Relaxed structures from a DFT study of these cases:
- the A step (close-packed, with a square microfacet) on the (111) surface of CoSi2; fluorite structure, unreconstructed, terrace ending in a whole Si-Co-Si layer, one layer high, from the vicinal (113) surface with terraces 5.4 Å wide
- the (113) surface of CoSi2; fluorite structure, unreconstructed, terrace ending in a whole Si-Co-Si layer, vicinal to (111)

They can include metastable forms, forms that only their symmetry keeps from distorting, and reference structures, such as a clean host or a free molecule. Many lattices were held, and may come from another functional.

A slab (9 Co and 20 Si atoms), relaxed in PBEsol:
29
Lattice="3.7571 0 0 1.8786 6.2305 0 0 0 27.2" pbc="T T F"
Si 1.879 0.487 6.165
Si 1.879 5.135 6.866
Co 3.757 1.158 7.16
Si 3.757 3.38 7.54
Si 1.879 1.7 8.42
Co 1.879 3.961 8.771
Si 3.757 0.011 9.184
Si 3.757 4.51 9.984
Co 1.879 0.54 10.381
Si 1.879 2.812 10.789
Si 3.757 1.117 11.595
Co 3.757 3.385 11.981
Si 3.757 5.658 12.401
Si 1.879 3.964 13.195
Co 0 0 13.6
Si 3.757 2.267 14.005
Si 1.879 0.573 14.799
Co 1.879 2.846 15.219
Si 1.879 5.113 15.605
Si 3.757 3.418 16.411
Co 3.757 5.691 16.819
Si 1.879 1.721 17.216
Si 1.879 6.22 18.016
Co 3.757 2.27 18.429
Si 3.757 4.53 18.78
Si 1.879 2.85 19.66
Co 1.879 5.073 20.04
Si 3.757 1.096 20.334
Si 3.757 5.744 21.035

A slab (3 Co and 6 Si atoms), relaxed in PBEsol:
9
Lattice="3.7571 0 0 1.8786 3.2538 0 0 0 19.7" pbc="T T F"
Si 0 0 6.087
Co 1.879 1.085 6.753
Si 3.757 2.169 7.546
Si 1.879 1.085 9.048
Co 3.757 2.169 9.85
Si 0 0 10.652
Si 3.757 2.169 12.154
Co 0 0 12.947
Si 1.879 1.085 13.613

A slab (4 Co and 8 Si atoms), relaxed in PBEsol:
12
Lattice="3.7571 0 0 1.8786 3.2538 0 0 0 22.7" pbc="T T F"
Si 0 0 6.12
Co 1.879 1.085 6.777
Si 3.757 2.169 7.529
Si 1.879 1.085 9.061
Co 3.757 2.169 9.835
Si 0 0 10.561
Si 3.757 2.169 12.139
Co 0 0 12.865
Si 1.879 1.085 13.639
Si 0 0 15.171
Co 1.879 1.085 15.923
Si 3.757 2.169 16.58

A slab (5 Co and 10 Si atoms), relaxed in PBEsol:
15
Lattice="3.7571 0 0 1.8786 3.2538 0 0 0 25.8" pbc="T T F"
Si 0 0 6.098
Co 1.879 1.085 6.76
Si 3.757 2.169 7.54
Si 1.879 1.085 9.048
Co 3.757 2.169 9.844
Si 0 0 10.596
Si 3.757 2.169 12.143
Co 0 0 12.9
Si 1.879 1.085 13.657
Si 0 0 15.204
Co 1.879 1.085 15.956
Si 3.757 2.169 16.752
Si 1.879 1.085 18.26
Co 3.757 2.169 19.04
Si 0 0 19.702

A slab (6 Co and 12 Si atoms), relaxed in PBEsol:
18
Lattice="3.7571 0 0 1.8786 3.2538 0 0 0 28.9" pbc="T T F"
Si 0 0 6.113
Co 1.879 1.085 6.775
Si 3.757 2.169 7.551
Si 1.879 1.085 9.065
Co 3.757 2.169 9.854
Si 0 0 10.616
Si 3.757 2.169 12.152
Co 0 0 12.92
Si 1.879 1.085 13.679
Si 0 0 15.221
Co 1.879 1.085 15.98
Si 3.757 2.169 16.748
Si 1.879 1.085 18.284
Co 3.757 2.169 19.046
Si 0 0 19.835
Si 3.757 2.169 21.349
Co 0 0 22.125
Si 1.879 1.085 22.787

A slab (7 Co and 14 Si atoms), relaxed in PBEsol:
21
Lattice="3.7571 0 0 1.8786 3.2538 0 0 0 31.9" pbc="T T F"
Si 0 0 6.102
Co 1.879 1.085 6.762
Si 3.757 2.169 7.529
Si 1.879 1.085 9.05
Co 3.757 2.169 9.834
Si 0 0 10.581
Si 3.757 2.169 12.134
Co 0 0 12.884
Si 1.879 1.085 13.65
Si 0 0 15.184
Co 1.879 1.085 15.95
Si 3.757 2.169 16.716
Si 1.879 1.085 18.25
Co 3.757 2.169 19.016
Si 0 0 19.766
Si 3.757 2.169 21.319
Co 0 0 22.066
Si 1.879 1.085 22.85
Si 0 0 24.371
Co 1.879 1.085 25.138
Si 3.757 2.169 25.798

A slab (8 Co and 16 Si atoms), relaxed in PBEsol:
24
Lattice="3.7571 0 0 1.8786 3.2538 0 0 0 35" pbc="T T F"
Si 0 0 6.098
Co 1.879 1.085 6.759
Si 3.757 2.169 7.535
Si 1.879 1.085 9.048
Co 3.757 2.169 9.838
Si 0 0 10.593
Si 3.757 2.169 12.139
Co 0 0 12.897
Si 1.879 1.085 13.659
Si 0 0 15.199
Co 1.879 1.085 15.959
Si 3.757 2.169 16.741
Si 1.879 1.085 18.259
Co 3.757 2.169 19.041
Si 0 0 19.801
Si 3.757 2.169 21.341
Co 0 0 22.103
Si 1.879 1.085 22.861
Si 0 0 24.407
Co 1.879 1.085 25.162
Si 3.757 2.169 25.952
Si 1.879 1.085 27.465
Co 3.757 2.169 28.241
Si 0 0 28.902

A slab (6 Co and 14 Si atoms), relaxed in PBEsol:
20
Lattice="3.7571 0 0 1.8786 6.2305 0 0 0 22.4" pbc="T T F"
Si 2.818 4.68 6.204
Si 4.696 3.117 6.874
Co 4.696 5.367 7.193
Si 2.818 1.37 7.554
Si 2.818 5.935 8.432
Co 0.939 1.958 8.786
Si 4.696 4.235 9.216
Si 2.818 2.534 9.979
Co 2.818 4.792 10.412
Si 0.939 0.838 10.801
Si 4.696 5.393 11.599
Co 2.818 1.439 11.988
Si 2.818 3.696 12.421
Si 0.939 1.995 13.184
Co 4.696 4.273 13.614
Si 2.818 0.295 13.968
Si 2.818 4.861 14.846
Co 0.939 0.864 15.207
Si 0.939 3.113 15.526
Si 2.818 1.55 16.196

A slab (10 Co and 20 Si atoms), relaxed in PBEsol:
30
Lattice="3.7571 0 0 1.8786 6.2305 0 0 0 27.2" pbc="T T F"
Si 2.818 3.759 6.1
Co 2.818 6.001 6.398
Si 0.939 2.05 6.739
Si 2.818 0.284 7.564
Co 2.818 2.578 8.012
Si 2.818 4.863 8.371
Si 0.939 3.091 9.205
Co 4.696 5.371 9.577
Si 2.818 1.406 9.977
Si 2.818 5.938 10.791
Co 0.939 1.959 11.202
Si 4.696 4.235 11.587
Si 2.818 2.54 12.398
Co 2.818 4.802 12.783
Si 0.939 0.84 13.218
Si 4.696 5.391 13.982
Co 2.818 1.428 14.417
Si 2.818 3.69 14.802
Si 0.939 1.996 15.613
Co 4.696 4.272 15.998
Si 2.818 0.292 16.409
Si 2.818 4.824 17.223
Co 0.939 0.86 17.623
Si 4.696 3.139 17.995
Si 2.818 1.367 18.829
Co 2.818 3.653 19.188
Si 2.818 5.946 19.636
Si 4.696 4.181 20.461
Co 2.818 0.229 20.802
Si 2.818 2.471 21.1

A slab (7 Co and 14 Si atoms), relaxed in PBEsol:
21
Lattice="3.7571 0 0 1.8786 6.2305 0 0 0 22.4" pbc="T T F"
Si 1.879 1.733 6.12
Co 1.879 3.976 6.398
Si 3.757 0.023 6.735
Si 3.757 4.509 7.557
Co 1.879 0.558 8.03
Si 1.879 2.857 8.383
Si 3.757 1.111 9.189
Co 3.757 3.383 9.583
Si 3.757 5.638 9.998
Si 1.879 3.962 10.8
Co 0 0 11.2
Si 3.757 2.269 11.6
Si 1.879 0.593 12.402
Co 1.879 2.847 12.817
Si 1.879 5.119 13.211
Si 3.757 3.374 14.017
Co 3.757 5.672 14.37
Si 1.879 1.722 14.843
Si 1.879 6.207 15.665
Co 3.757 2.255 16.002
Si 3.757 4.498 16.28

A slab (10 Co and 18 Si atoms), relaxed in PBEsol:
28
Lattice="3.7571 0 0 1.8786 6.2305 0 0 0 26.4" pbc="T T F"
Co 2.818 5.889 6.12
Si 0.939 1.836 6.562
Si 2.818 0.244 7.207
Co 2.818 2.562 7.543
Si 2.818 4.779 8.036
Si 4.696 3.141 8.795
Co 4.696 5.387 9.241
Si 2.818 1.432 9.552
Si 2.818 5.945 10.412
Co 0.939 1.977 10.762
Si 4.696 4.237 11.229
Si 2.818 2.546 11.98
Co 2.818 4.803 12.415
Si 0.939 0.846 12.789
Si 4.696 5.385 13.611
Co 2.818 1.428 13.985
Si 2.818 3.684 14.42
Si 0.939 1.994 15.171
Co 4.696 4.254 15.638
Si 2.818 0.286 15.988
Si 2.818 4.799 16.848
Co 0.939 0.844 17.159
Si 0.939 3.089 17.605
Si 2.818 1.451 18.364
Co 2.818 3.669 18.857
Si 2.818 5.987 19.193
Si 4.696 4.394 19.838
Co 2.818 0.341 20.28

A slab (8 Co and 14 Si atoms), relaxed in PBEsol:
22
Lattice="3.7571 0 0 1.8786 6.2305 0 0 0 23.2" pbc="T T F"
Co 2.818 2.471 6.126
Si 2.818 4.648 6.573
Si 0.939 3.056 7.211
Co 4.696 5.367 7.558
Si 2.818 1.361 8.043
Si 2.818 5.961 8.791
Co 0.939 1.976 9.246
Si 4.696 4.245 9.566
Si 2.818 2.546 10.411
Co 2.818 4.809 10.766
Si 0.939 0.836 11.237
Si 4.696 5.395 11.963
Co 2.818 1.421 12.434
Si 2.818 3.684 12.789
Si 0.939 1.985 13.634
Co 4.696 4.255 13.954
Si 2.818 0.269 14.409
Si 2.818 4.869 15.157
Co 0.939 0.864 15.642
Si 4.696 3.174 15.989
Si 2.818 1.583 16.627
Co 2.818 3.759 17.074
